Relaxed point defects in HgMoO4 (C2/c)

Each is one defect in a periodic cell, named by the atoms that it adds and removes. Nearby atoms may have rearranged, and its site needn't be the most stable one. Unless it was free, the lattice is the bulk crystal's, which may come from another functional.

O in place of one Mo atom (Hg12Mo11O49, charge +3, atomic moments summing to 2.6 μB), loosely relaxed in r2SCAN:
72
Lattice="3.8391 0 -9.5336 5.6393 9.2039 0.0354 5.6393 -9.2039 0.0354" pbc="T T T"
O 8.27 -0.788 -9.485
O 10.596 -2.518 -9.351
Hg 12.37 -1.483 -9.398
O 8.159 5.287 -9.387
O 10.569 3.58 -9.327
O 13.56 2.122 -8.963
Mo 9.106 -1.833 -8.442
Mo 9.034 4.242 -8.325
O 8.432 -7.74 -8.056
O 7.374 -2.401 -7.454
Hg 5.593 -1.354 -7.269
O 9.836 -0.814 -7.287
O 13.061 0.636 -7.295
O 7.465 3.661 -7.323
O 9.901 5.295 -7.269
O 7.067 0.912 -7.172
Hg 11.267 1.589 -7.167
Hg 11.445 -4.376 -7.105
O 7.227 -5.169 -7.046
O 9.495 2.545 -6.962
O 7.289 7.062 -7.009
O 9.539 -3.559 -6.941
O 3.957 -0.373 -6.669
Mo 7.808 -3.797 -6.257
Mo 7.974 1.844 -6.013
O 9.528 -6.152 -5.761
Mo 8.119 8.038 -5.832
O 8.868 -5.404 -4.998
O 6.481 -3.651 -4.974
O 8.798 0.701 -5.043
O 12.162 -0.485 -4.902
O 6.516 2.413 -4.894
Hg 10.406 -1.556 -4.757
Hg 10.302 4.563 -4.775
O 8.835 6.898 -4.76
O 6.294 -6.866 -4.69
O 6.223 5.204 -4.654
O 8.613 -2.635 -4.613
O 6.27 -0.945 -4.573
O 8.576 3.494 -4.575
Hg 4.886 1.197 -4.533
O 2.949 0.462 -4.427
Mo 6.995 -7.985 -3.599
Mo 7.076 4.177 -3.567
Mo 7.147 -1.973 -3.501
O 11.185 0.498 -2.577
O 7.858 -6.971 -2.489
O 5.613 -2.614 -2.515
O 8 -0.919 -2.467
O 5.576 3.556 -2.527
O 7.936 5.261 -2.541
Hg 9.39 1.452 -2.371
O 5.284 6.888 -2.429
Hg 3.869 -1.546 -2.331
Hg 3.838 4.584 -2.307
O 5.267 -5.371 -2.198
O 7.644 -3.722 -2.224
O 5.272 0.793 -2.198
O 7.657 2.477 -2.143
O 2.081 -0.477 -2.019
Mo 6.114 -4.299 -1.185
Mo 6.001 7.828 -1.163
Mo 6.13 1.852 -1.112
O 1.807 0.013 -0.661
O 4.63 -3.608 -0.172
O 10.343 -0.602 -0.165
O 6.969 0.755 -0.094
O 4.68 2.52 -0.092
Hg 8.439 4.64 -0.107
O 6.797 6.7 -0.136
O 6.943 -5.345 -0.045
Hg 2.629 1.949 -0.041

O in place of one Mo atom (Hg12Mo11O49, charge -1, atomic moments summing to 0.9 μB), loosely relaxed in r2SCAN:
72
Lattice="3.8391 0 -9.5336 5.6393 9.2039 0.0354 5.6393 -9.2039 0.0354" pbc="T T T"
Hg 6.635 -4.554 -9.508
O 5.072 0.33 -9.508
Hg 12.316 -1.523 -9.422
O 8.166 -0.824 -9.391
O 8.14 5.268 -9.378
O 10.526 -2.515 -9.305
O 10.521 3.601 -9.327
O 8.344 -6.767 -9.186
O 8.99 -7.486 -8.297
Mo 8.993 -1.879 -8.317
Mo 8.993 4.223 -8.313
O 9.659 -6.783 -7.406
O 7.461 -2.516 -7.328
O 7.466 3.594 -7.302
Hg 5.672 -1.533 -7.187
O 9.818 -0.826 -7.243
O 9.835 5.273 -7.244
Hg 11.352 -4.555 -7.12
O 12.948 0.361 -7.128
O 7.149 -5.264 -6.968
O 9.548 -3.595 -6.951
O 7.19 0.816 -6.978
Hg 11.332 1.515 -7.042
O 9.547 2.517 -6.956
O 7.213 6.851 -6.969
O 3.906 -0.617 -6.873
Mo 8.05 7.988 -5.955
Mo 8.035 -4.222 -5.931
Mo 8.031 1.887 -5.933
O 8.891 -5.288 -4.886
O 6.509 -3.608 -4.901
O 12.149 -0.537 -4.858
O 8.879 0.855 -4.854
O 6.494 2.51 -4.93
Hg 4.707 1.52 -4.826
O 8.797 6.959 -4.76
Hg 10.386 -1.539 -4.695
Hg 10.365 4.607 -4.722
O 6.2 -6.964 -4.566
O 8.582 -2.512 -4.585
O 6.213 -0.837 -4.596
O 2.947 0.535 -4.594
O 8.582 3.611 -4.579
O 6.208 5.268 -4.606
Mo 7.071 -8.044 -3.543
Mo 7.074 -1.892 -3.547
Mo 7.073 4.227 -3.549
O 7.956 -6.979 -2.511
O 5.564 -2.52 -2.517
O 7.934 -0.844 -2.491
O 11.204 0.537 -2.48
O 5.566 3.602 -2.52
O 7.93 5.274 -2.49
Hg 3.757 -1.55 -2.405
Hg 3.778 4.59 -2.375
Hg 9.443 1.522 -2.264
O 5.326 6.939 -2.347
O 5.257 -5.293 -2.205
O 7.639 -3.613 -2.196
O 1.997 -0.542 -2.191
O 5.277 0.848 -2.233
O 7.66 2.514 -2.165
Mo 6.117 -4.225 -1.163
Mo 6.124 1.887 -1.162
Mo 6.075 7.956 -1.152
O 10.247 -0.611 -0.224
O 7.003 -5.269 -0.126
O 4.601 -3.597 -0.146
O 6.969 0.821 -0.116
O 4.608 2.52 -0.139
O 6.898 6.824 -0.126
Hg 2.83 1.523 -0.038

O in place of one Mo atom (Hg12Mo11O49, charge -3, atomic moments summing to 0.9 μB), loosely relaxed in r2SCAN:
72
Lattice="3.8391 0 -9.5336 5.6393 9.2039 0.0354 5.6393 -9.2039 0.0354" pbc="T T T"
Hg 12.263 4.635 -9.467
O 8.101 -0.876 -9.403
O 10.493 -2.469 -9.327
O 8.169 5.216 -9.312
O 10.557 3.538 -9.204
Hg 6.271 1.837 -9.062
O 13.421 2.086 -9.09
O 8.379 -7.921 -8.323
Mo 8.989 -1.845 -8.306
Mo 9.039 4.206 -8.211
O 13.031 0.521 -7.422
O 4.926 2.702 -7.444
O 7.432 -2.498 -7.335
O 9.788 -0.74 -7.271
Hg 5.647 -1.554 -7.234
O 9.923 5.312 -7.21
Hg 11.305 1.537 -7.083
O 7.61 3.652 -7.115
O 3.855 -0.688 -6.952
Hg 5.773 4.748 -6.981
O 7.14 6.905 -7.049
O 7.31 -5.263 -6.949
O 9.539 -3.439 -6.883
O 7.249 0.839 -6.946
O 9.614 2.566 -6.786
Mo 8.034 7.934 -5.957
Mo 8.07 -4.129 -5.901
Hg 4.244 1.712 -5.834
Mo 8.03 1.872 -5.795
O 12.145 -0.423 -5.142
O 6.494 -3.57 -4.925
O 8.936 -5.125 -4.787
O 8.951 0.771 -4.815
O 6.617 2.41 -4.755
O 8.705 6.834 -4.831
Hg 4.789 -4.668 -4.722
O 6.414 -6.933 -4.588
O 8.542 -2.383 -4.584
O 6.107 -0.85 -4.622
O 3.059 0.501 -4.636
Hg 10.454 -1.473 -4.523
O 6.264 5.15 -4.545
O 8.706 3.505 -4.419
Mo 7.041 -1.827 -3.568
Mo 7.199 -8.068 -3.535
Mo 7.101 4.091 -3.458
O 1.893 -0.757 -2.635
O 11.213 0.567 -2.596
O 5.55 -2.501 -2.485
O 7.832 -0.724 -2.514
O 8.028 5.158 -2.47
O 10.895 -2.209 -2.356
Hg 3.766 -1.492 -2.449
O 2.366 2.127 -2.433
O 5.586 3.629 -2.357
Hg 9.411 1.482 -2.318
Hg 3.877 4.788 -2.3
O 5.33 -5.306 -2.176
O 7.653 -3.511 -2.227
O 5.157 0.844 -2.178
O 7.615 2.44 -2.07
Mo 6.137 -4.164 -1.177
Mo 5.974 1.853 -1.074
Mo 6.179 7.997 -1.125
O 10.226 -0.69 -0.276
O 7.139 -5.134 -0.174
O 1.334 0.148 -0.24
O 6.92 6.7 -0.23
O 4.622 -3.658 -0.104
O 6.853 0.754 -0.073
Hg 8.467 -1.576 -0.025
O 4.562 2.465 0.016

O in place of one Mo atom (Hg12Mo11O49, charge -5, atomic moments summing to 0.9 μB), loosely relaxed in r2SCAN:
72
Lattice="3.8391 0 -9.5336 5.6393 9.2039 0.0354 5.6393 -9.2039 0.0354" pbc="T T T"
O 5.266 0.029 -9.464
Hg 12.383 -1.507 -9.391
O 8.212 -0.811 -9.412
O 10.592 -2.458 -9.277
O 10.511 3.491 -9.273
O 8.159 5.151 -9.332
Hg 6.268 1.834 -9.156
O 7.987 -7.198 -8.576
Mo 9.01 -1.86 -8.323
Mo 9.067 4.139 -8.248
O 4.896 2.705 -7.502
O 7.42 -2.444 -7.378
Hg 5.618 -1.528 -7.25
O 9.811 -0.826 -7.218
O 7.627 3.512 -7.202
O 9.896 5.26 -7.219
O 12.819 0.035 -7.102
O 7.083 -5.15 -6.973
O 3.782 -0.799 -6.966
Hg 11.369 1.393 -7.003
Hg 5.758 4.648 -6.954
O 9.461 -3.528 -6.944
O 7.309 0.765 -6.95
O 9.687 2.517 -6.844
O 7.089 6.569 -6.842
Hg 4.041 1.651 -6.042
Mo 7.906 7.869 -5.975
Mo 7.981 -4.101 -5.948
Mo 8.075 1.86 -5.855
O 6.453 -3.447 -4.922
O 8.788 -5.162 -4.846
Hg 4.715 -4.513 -4.762
O 9.011 0.828 -4.81
O 6.64 2.408 -4.829
O 8.825 6.944 -4.761
O 12.197 -0.661 -4.698
O 8.539 -2.389 -4.645
O 6.193 -0.73 -4.582
O 3.01 0.548 -4.641
O 6.306 -7.025 -4.514
Hg 10.396 -1.536 -4.54
O 8.676 3.576 -4.528
O 6.125 5.089 -4.504
Mo 7.079 -1.773 -3.564
Mo 7.199 -8.086 -3.476
Mo 7.071 4.024 -3.509
O 5.628 -2.413 -2.471
Hg 3.797 -1.492 -2.465
O 7.971 -0.736 -2.518
O 2.4 2.194 -2.451
O 7.992 5.107 -2.52
O 1.986 -0.637 -2.383
O 11.283 0.614 -2.375
O 5.543 3.548 -2.388
O 5.378 -5.175 -2.285
Hg 9.446 1.497 -2.257
Hg 3.831 4.668 -2.314
O 5.315 7.039 -2.274
O 7.713 -3.478 -2.236
O 5.193 0.765 -2.215
O 7.582 2.398 -2.174
Mo 6.181 -4.116 -1.191
Mo 5.973 1.811 -1.113
Mo 6.215 7.986 -1.02
O 7.162 -5.136 -0.208
O 4.693 -3.545 -0.174
O 6.961 6.629 -0.185
O 4.3 -6.439 -0.097
O 10.304 -0.628 -0.148
O 6.916 0.758 -0.118
O 4.537 2.389 -0.063
Hg 8.434 4.637 -0.033

Hg in place of one O atom (Hg13Mo12O47, charge +2), loosely relaxed in r2SCAN:
72
Lattice="3.8391 0 -9.5336 5.6393 9.2039 0.0354 5.6393 -9.2039 0.0354" pbc="T T T"
Hg 6.662 -4.609 -9.508
O 8.076 -0.882 -9.415
O 4.881 0.489 -9.401
O 8.165 5.339 -9.359
O 8.249 -6.987 -9.34
O 10.473 -2.573 -9.319
O 10.532 3.609 -9.303
Mo 8.817 -8.386 -8.591
Mo 8.97 -1.879 -8.324
Mo 9.025 4.299 -8.288
O 7.47 -2.514 -7.278
O 9.808 -0.764 -7.325
O 13.122 0.618 -7.285
O 9.908 5.369 -7.275
O 7.529 3.746 -7.209
Hg 5.694 -1.535 -7.135
Hg 11.321 1.603 -7.078
O 7.292 -5.308 -6.993
Hg 11.529 -4.195 -7.02
O 12.787 -2.116 -6.995
O 3.893 -0.547 -7.04
O 7.154 0.965 -7.014
Hg 4.553 2.498 -6.99
O 9.579 -3.5 -6.921
O 9.565 2.605 -6.898
Mo 8.059 -4.198 -5.921
Mo 8.05 1.941 -5.903
Mo 8.056 8.044 -5.897
O 8.993 -5.231 -4.901
O 6.543 -3.642 -4.89
O 12.151 -0.519 -4.896
O 8.88 0.814 -4.902
O 8.853 6.918 -4.904
Hg 10.349 -1.477 -4.759
O 6.545 2.52 -4.847
Hg 4.766 -4.632 -4.72
O 6.309 -6.935 -4.618
O 8.589 -2.489 -4.553
O 6.183 -0.875 -4.559
O 2.971 0.495 -4.624
O 6.287 5.309 -4.582
O 8.628 3.589 -4.496
Hg 4.89 1.303 -4.404
Mo 7.095 -8.043 -3.573
Mo 7.083 -1.928 -3.519
Mo 7.097 4.243 -3.499
O 5.585 -2.613 -2.512
O 7.909 -0.859 -2.451
O 11.222 0.534 -2.514
O 2.354 2.136 -2.513
O 5.59 3.6 -2.487
Hg 3.819 -1.638 -2.351
Hg 9.426 1.531 -2.435
Hg 3.79 4.561 -2.352
O 7.949 5.302 -2.445
O 2.032 -0.644 -2.295
O 5.29 6.928 -2.292
O 5.309 -5.384 -2.192
O 7.657 -3.645 -2.144
O 5.307 0.824 -2.136
O 7.665 2.517 -2.137
Mo 6.197 7.96 -1.277
Mo 6.13 -4.312 -1.13
Mo 6.166 1.906 -1.079
O 10.183 -0.613 -0.219
O 6.989 -5.349 -0.057
O 4.607 -3.664 -0.132
Hg 8.395 -1.637 -0.08
O 4.633 2.523 -0.082
O 6.926 6.924 -0.136
O 7.041 0.849 -0.044
Hg 2.852 1.501 -0.006

Hg in place of one O atom (Hg13Mo12O47, charge +4), loosely relaxed in r2SCAN:
72
Lattice="3.8391 0 -9.5336 5.6393 9.2039 0.0354 5.6393 -9.2039 0.0354" pbc="T T T"
Hg 6.68 -4.617 -9.451
O 8.05 -0.927 -9.38
O 8.193 5.383 -9.332
O 10.448 -2.61 -9.242
O 4.887 0.303 -9.221
O 10.576 3.614 -9.197
O 8.704 -6.908 -8.875
Mo 8.862 -8.548 -8.528
Hg 6.004 2.485 -8.409
Mo 8.943 -1.949 -8.257
Mo 9.045 4.364 -8.254
O 7.41 -2.597 -7.305
O 13.08 0.531 -7.26
O 9.957 5.424 -7.257
O 9.74 -0.831 -7.247
Hg 5.699 -1.492 -7.083
Hg 11.342 1.643 -7.075
O 7.567 3.919 -7.083
O 6.953 1.231 -7.041
O 7.206 7.093 -7.004
O 7.213 -5.384 -6.909
Hg 11.464 -4.166 -6.855
O 9.51 -3.579 -6.929
O 3.946 -0.356 -6.924
O 9.544 2.603 -6.819
Mo 8.026 -4.28 -5.873
Mo 8.02 8.107 -5.88
Mo 8.042 2.034 -5.817
O 8.717 0.744 -4.951
O 6.517 -3.66 -4.857
O 8.914 7.014 -4.912
O 8.952 -5.289 -4.835
O 12.129 -0.511 -4.835
O 6.505 2.593 -4.754
Hg 10.313 -1.485 -4.729
Hg 10.361 4.585 -4.725
O 8.55 -2.499 -4.584
O 6.138 -0.88 -4.592
O 2.93 0.573 -4.59
Hg 4.768 1.514 -4.565
O 6.278 -6.882 -4.519
O 8.604 3.553 -4.495
O 6.293 5.384 -4.515
Mo 7.021 -8.064 -3.558
Mo 7.045 -1.913 -3.558
Mo 7.055 4.261 -3.457
O 5.572 -2.611 -2.486
Hg 3.681 -1.862 -2.502
O 7.873 -0.841 -2.489
O 11.147 0.499 -2.532
O 8.033 5.28 -2.46
Hg 9.383 1.531 -2.361
O 5.607 3.716 -2.381
O 10.781 -2.324 -2.288
O 1.918 -0.771 -2.304
O 2.29 2.01 -2.349
Hg 3.763 4.596 -2.296
O 5.274 -5.358 -2.21
O 5.359 0.956 -2.168
O 7.624 -3.619 -2.136
O 7.698 2.599 -2.034
Mo 6.041 7.895 -1.291
Mo 6.08 -4.259 -1.19
Mo 6.185 1.98 -1.002
Hg 3.315 0.762 -0.831
O 10.031 -0.477 -0.337
O 4.592 -3.658 -0.167
O 6.737 6.843 -0.16
O 6.978 -5.336 -0.106
Hg 8.244 -1.512 -0.108
O 7.027 0.863 0.016
O 4.66 2.562 -0.027

Hg in place of one O atom (Hg13Mo12O47, charge -2), loosely relaxed in r2SCAN:
72
Lattice="3.8391 0 -9.5336 5.6393 9.2039 0.0354 5.6393 -9.2039 0.0354" pbc="T T T"
O 10.404 -2.538 -9.47
O 7.961 -0.944 -9.46
O 4.87 0.396 -9.468
Hg 6.662 1.373 -9.506
O 8.181 -6.95 -9.399
Hg 12.257 4.531 -9.449
O 8.101 5.173 -9.413
O 10.509 3.5 -9.243
Mo 8.833 -8.244 -8.509
Mo 8.878 -2.003 -8.418
Mo 8.94 4.172 -8.273
O 7.258 -2.567 -7.446
O 9.712 -0.919 -7.38
Hg 4.814 2.921 -7.389
O 9.774 5.293 -7.261
O 9.243 -3.695 -7.214
Hg 5.648 -1.415 -7.176
O 7.53 3.554 -7.237
O 13.16 0.683 -7.093
O 7.424 7.214 -7.071
O 6.986 -5.348 -6.967
Hg 11.353 1.554 -7.032
O 4.027 -0.24 -6.896
O 7.162 0.85 -6.871
O 9.592 2.493 -6.901
Hg 5.984 5.387 -6.644
Mo 7.907 -4.204 -6.04
Mo 8.064 1.928 -5.872
Mo 8.169 8.202 -5.832
O 6.413 -3.506 -4.995
O 8.829 -5.188 -4.947
O 3.385 -2.157 -4.91
Hg 10.41 -1.606 -4.936
O 8.488 -2.45 -4.774
O 12.253 -0.569 -4.81
O 8.982 0.877 -4.838
O 6.602 2.527 -4.751
Hg 10.332 4.667 -4.754
Hg 4.778 1.597 -4.65
O 6.179 -0.758 -4.555
O 8.598 3.647 -4.554
O 6.247 -6.965 -4.546
O 3.002 0.603 -4.527
O 6.137 5.264 -4.17
Mo 7.079 -1.9 -3.634
Mo 7.052 -8.063 -3.507
Mo 7.146 4.14 -3.354
O 5.577 -2.562 -2.58
O 8.014 -0.925 -2.541
O 11.189 0.49 -2.485
Hg 3.808 -1.591 -2.376
Hg 9.388 1.439 -2.375
O 2.307 2.136 -2.447
Hg 3.775 4.529 -2.384
O 8.106 5.197 -2.382
O 5.255 -5.379 -2.297
O 7.624 -3.676 -2.331
O 1.983 -0.679 -2.269
O 5.575 3.543 -2.332
O 10.78 -2.2 -2.151
O 5.257 0.78 -2.141
O 7.642 2.463 -2.099
Mo 6.091 -4.269 -1.281
Mo 6.159 7.952 -1.179
Mo 6.11 1.822 -1.061
O 4.535 -3.678 -0.284
O 6.994 -5.276 -0.23
O 6.909 6.806 -0.154
O 10.208 -0.61 -0.06
O 7.031 0.751 -0.065
Hg 8.397 -1.625 -0.024
O 4.61 2.373 -0.022

Hg in place of one O atom (Hg13Mo12O47, charge -4), loosely relaxed in r2SCAN:
72
Lattice="3.8391 0 -9.5336 5.6393 9.2039 0.0354 5.6393 -9.2039 0.0354" pbc="T T T"
Hg 12.538 -1.246 -9.476
O 10.342 -2.234 -9.399
O 10.527 3.509 -9.409
O 8.244 5.286 -9.376
O 9.442 8.883 -9.446
O 7.941 -0.842 -9.285
Hg 6.538 1.208 -8.984
O 13.158 1.728 -8.768
Mo 9.007 4.137 -8.367
Mo 8.939 -1.894 -8.321
Mo 8.901 -8.254 -7.933
Hg 11.22 1.163 -7.526
O 7.412 -2.729 -7.392
O 7.456 3.598 -7.326
O 9.959 5.13 -7.289
Hg 11.327 -4.623 -7.152
O 9.745 -6.988 -7.111
Hg 5.694 -1.736 -7.149
O 9.703 -0.868 -7.131
O 7.19 -5.392 -6.966
O 9.534 -3.649 -7.048
O 9.513 2.455 -6.972
O 4.019 -0.676 -6.874
O 13.191 0.294 -6.767
O 7.218 0.724 -6.776
O 7.344 6.714 -6.784
Mo 8.001 -4.269 -5.976
Mo 8.118 1.911 -5.865
Mo 8.151 7.826 -5.764
O 6.466 2.571 -4.985
O 8.919 -5.235 -4.877
O 6.534 -3.633 -4.936
O 11.818 1.957 -4.877
O 8.558 -2.371 -4.773
O 3.56 -2.348 -4.788
O 8.991 0.953 -4.75
Hg 10.384 4.545 -4.785
Hg 10.412 -1.557 -4.719
O 6.15 -0.775 -4.693
Hg 4.716 1.517 -4.738
O 8.529 3.666 -4.662
O 12.326 -0.921 -4.606
O 6.048 5.24 -4.589
O 3.027 0.366 -4.46
Mo 6.968 -8.161 -3.688
Mo 7.196 -1.673 -3.644
Mo 6.973 4.163 -3.585
O 7.705 -6.934 -2.688
O 7.99 -0.49 -2.737
O 11.202 0.398 -2.677
O 7.887 5.231 -2.586
O 5.698 -2.215 -2.502
O 5.375 3.666 -2.546
O 5.533 -4.901 -2.419
Hg 9.35 -4.428 -2.36
Hg 3.887 -1.345 -2.372
O 7.332 2.461 -2.427
O 7.765 -3.173 -2.269
O 4.92 0.914 -2.327
O 5.174 6.936 -2.21
O 2.063 -0.532 -2.104
Hg 9.469 2.108 -1.817
Mo 5.88 1.931 -1.279
Mo 6.178 -3.796 -1.243
Mo 6.274 7.839 -1.223
Hg 6.245 -6.962 -0.681
O 7.259 -4.748 -0.261
O 6.721 0.767 -0.336
O 7.137 6.687 -0.264
O 4.576 -3.609 -0.221
O 4.542 2.555 -0.134
Hg 8.538 4.398 -0.043

Hg in place of one O atom (Hg13Mo12O47, charge +3, atomic moments summing to 0.8 μB), loosely relaxed in r2SCAN:
72
Lattice="3.8391 0 -9.5336 5.6393 9.2039 0.0354 5.6393 -9.2039 0.0354" pbc="T T T"
Hg 6.729 1.515 -9.514
O 8.069 -0.862 -9.401
O 8.183 5.379 -9.376
O 10.461 -2.586 -9.311
O 4.913 0.541 -9.264
O 10.532 3.618 -9.328
O 8.379 -6.955 -9.156
Mo 8.825 -8.481 -8.591
Mo 8.962 -1.873 -8.322
Mo 9.028 4.32 -8.312
O 7.468 -2.517 -7.267
O 9.807 -0.771 -7.314
O 13.117 0.58 -7.263
O 9.92 5.361 -7.281
O 7.526 3.761 -7.242
Hg 11.533 -4.174 -7.079
Hg 5.708 -1.495 -7.122
Hg 11.332 1.602 -7.08
O 7.202 7.069 -7.054
O 7.235 -5.285 -7.03
O 3.925 -0.446 -7.008
O 7.046 1.023 -6.955
O 9.573 -3.511 -6.949
O 9.548 2.577 -6.939
Hg 4.611 2.55 -6.844
Mo 8.04 -4.213 -5.956
Mo 8.068 1.957 -5.897
Mo 8.036 8.057 -5.897
O 9.031 -5.314 -5.028
O 6.561 -3.702 -4.865
O 12.155 -0.553 -4.878
O 8.872 0.807 -4.916
O 8.906 6.964 -4.926
Hg 10.341 -1.517 -4.775
O 6.531 2.534 -4.819
Hg 10.39 4.564 -4.687
O 6.29 -6.965 -4.613
O 6.208 -0.91 -4.58
O 2.977 0.511 -4.599
O 6.284 5.336 -4.621
O 8.601 -2.561 -4.545
O 8.6 3.588 -4.544
Hg 4.911 1.277 -4.368
Mo 7.106 -8.037 -3.553
Mo 7.082 -1.968 -3.526
Mo 7.066 4.26 -3.531
O 7.971 -7.033 -2.464
O 5.582 -2.632 -2.525
O 7.924 -0.901 -2.464
O 11.224 0.53 -2.484
O 5.584 3.611 -2.508
O 7.952 5.303 -2.485
Hg 9.435 1.542 -2.418
Hg 3.815 -1.651 -2.348
O 2.037 -0.628 -2.274
Hg 3.772 4.533 -2.348
O 5.342 6.865 -2.346
O 5.286 -5.401 -2.172
O 7.642 -3.682 -2.115
O 5.328 0.827 -2.148
O 7.677 2.53 -2.136
Mo 6.165 7.954 -1.334
Mo 6.112 -4.333 -1.108
Mo 6.188 1.914 -1.085
O 10.142 -0.57 -0.3
O 4.585 -3.638 -0.151
Hg 8.361 -1.633 -0.119
O 4.642 2.551 -0.114
O 6.864 6.991 -0.114
O 6.923 -5.372 0.006
O 7.045 0.851 -0.045
Hg 8.446 4.617 0.026

Hg in place of one O atom (Hg13Mo12O47, charge +1, atomic moments summing to 0.9 μB), loosely relaxed in r2SCAN:
72
Lattice="3.8391 0 -9.5336 5.6393 9.2039 0.0354 5.6393 -9.2039 0.0354" pbc="T T T"
O 4.886 0.423 -9.502
Hg 12.306 4.573 -9.466
O 8.199 -6.964 -9.37
O 8.094 -0.88 -9.42
O 8.168 5.3 -9.362
O 10.488 -2.554 -9.312
O 10.528 3.582 -9.303
Mo 8.817 -8.337 -8.604
Mo 8.971 -1.879 -8.323
Mo 9.024 4.266 -8.282
O 7.459 -2.504 -7.288
O 9.798 -0.774 -7.306
O 9.91 5.343 -7.278
Hg 5.682 -1.52 -7.16
O 13.061 0.506 -7.247
O 7.537 3.716 -7.2
O 3.903 -0.513 -7.056
Hg 11.326 1.54 -7.072
O 7.285 -5.289 -6.992
Hg 11.541 -4.186 -7.001
O 7.19 0.925 -6.973
Hg 4.609 2.524 -7.025
O 7.173 7.005 -7.003
O 9.569 -3.504 -6.915
O 9.586 2.58 -6.891
Mo 8.051 -4.185 -5.918
Mo 8.077 1.928 -5.885
Mo 8.041 8.072 -5.937
O 8.954 -5.215 -4.871
O 6.529 -3.607 -4.902
O 12.159 -0.536 -4.885
O 8.919 0.821 -4.869
O 8.914 7 -4.924
O 6.578 2.506 -4.815
Hg 4.763 -4.606 -4.725
Hg 10.358 -1.48 -4.715
O 6.296 -6.926 -4.621
O 8.583 -2.468 -4.553
O 6.179 -0.85 -4.558
O 2.964 0.52 -4.617
O 6.285 5.302 -4.566
O 8.64 3.598 -4.494
Hg 4.873 1.335 -4.443
Mo 7.087 -8.032 -3.575
Mo 7.077 -1.903 -3.52
Mo 7.101 4.229 -3.491
O 11.21 0.524 -2.552
O 7.97 -7.047 -2.474
O 5.582 -2.589 -2.508
O 7.9 -0.83 -2.458
O 5.585 3.606 -2.48
Hg 3.809 -1.621 -2.386
Hg 9.428 1.527 -2.404
O 7.966 5.285 -2.443
O 2.021 -0.648 -2.318
Hg 3.793 4.587 -2.346
O 5.251 6.952 -2.271
O 5.316 -5.363 -2.192
O 7.656 -3.619 -2.152
O 5.283 0.836 -2.163
O 7.659 2.513 -2.121
Mo 6.211 7.957 -1.251
Mo 6.135 -4.289 -1.131
Mo 6.144 1.894 -1.083
O 10.196 -0.62 -0.226
O 6.96 6.876 -0.159
O 7.008 -5.318 -0.064
O 4.613 -3.663 -0.122
O 6.999 0.811 -0.069
O 4.615 2.493 -0.071
Hg 8.418 -1.612 -0.04
Hg 2.826 1.467 -0.014

Hg in place of one O atom (Hg13Mo12O47, charge -1, atomic moments summing to 0.9 μB), loosely relaxed in r2SCAN:
72
Lattice="3.8391 0 -9.5336 5.6393 9.2039 0.0354 5.6393 -9.2039 0.0354" pbc="T T T"
O 4.883 0.384 -9.494
Hg 6.665 1.375 -9.495
O 8.227 -6.915 -9.376
O 10.415 -2.547 -9.443
O 7.971 -0.947 -9.428
Hg 12.257 4.535 -9.434
O 8.103 5.171 -9.402
O 10.504 3.495 -9.245
Mo 8.884 -8.236 -8.541
Mo 8.887 -2.009 -8.393
Mo 8.945 4.169 -8.266
O 7.262 -2.583 -7.434
Hg 10.398 -6.26 -7.301
O 9.715 -0.932 -7.341
O 9.778 5.287 -7.252
O 9.249 -3.695 -7.182
Hg 5.651 -1.427 -7.175
O 13.152 0.655 -7.151
O 7.523 3.552 -7.232
Hg 11.354 1.551 -7.053
O 7.514 7.182 -7.132
O 7.006 -5.363 -6.958
O 4.047 -0.216 -6.905
O 7.179 0.85 -6.9
O 9.595 2.502 -6.892
Hg 6.024 5.399 -6.652
Mo 7.905 -4.217 -6.019
Mo 8.055 1.926 -5.882
Mo 8.157 8.212 -5.888
O 6.423 -3.5 -4.979
O 8.833 -5.196 -4.922
O 3.381 -2.111 -4.93
Hg 10.413 -1.619 -4.91
O 12.223 -0.572 -4.877
O 8.979 0.873 -4.857
O 6.583 2.507 -4.757
Hg 10.326 4.681 -4.756
O 8.518 -2.448 -4.732
Hg 4.774 1.57 -4.637
O 6.245 -6.953 -4.546
O 6.204 -0.747 -4.539
O 2.98 0.616 -4.538
O 8.588 3.652 -4.548
O 6.148 5.275 -4.175
Mo 7.092 -1.886 -3.604
Mo 7.05 -8.044 -3.508
Mo 7.146 4.149 -3.349
O 5.581 -2.55 -2.572
O 7.984 -0.901 -2.494
O 11.179 0.491 -2.504
O 7.902 -7.051 -2.394
Hg 3.799 -1.595 -2.382
Hg 9.381 1.442 -2.395
Hg 3.78 4.541 -2.367
O 8.079 5.202 -2.353
O 5.252 -5.361 -2.307
O 7.63 -3.661 -2.299
O 1.965 -0.688 -2.299
O 5.57 3.532 -2.346
O 10.766 -2.213 -2.204
O 5.255 0.777 -2.152
O 7.643 2.459 -2.102
Mo 6.09 -4.274 -1.268
Mo 6.134 7.936 -1.219
Mo 6.103 1.816 -1.068
O 4.543 -3.676 -0.268
O 6.976 -5.3 -0.221
O 6.878 6.801 -0.184
O 10.19 -0.613 -0.09
O 7.029 0.743 -0.087
Hg 8.402 -1.647 0.003
O 4.606 2.364 -0.017
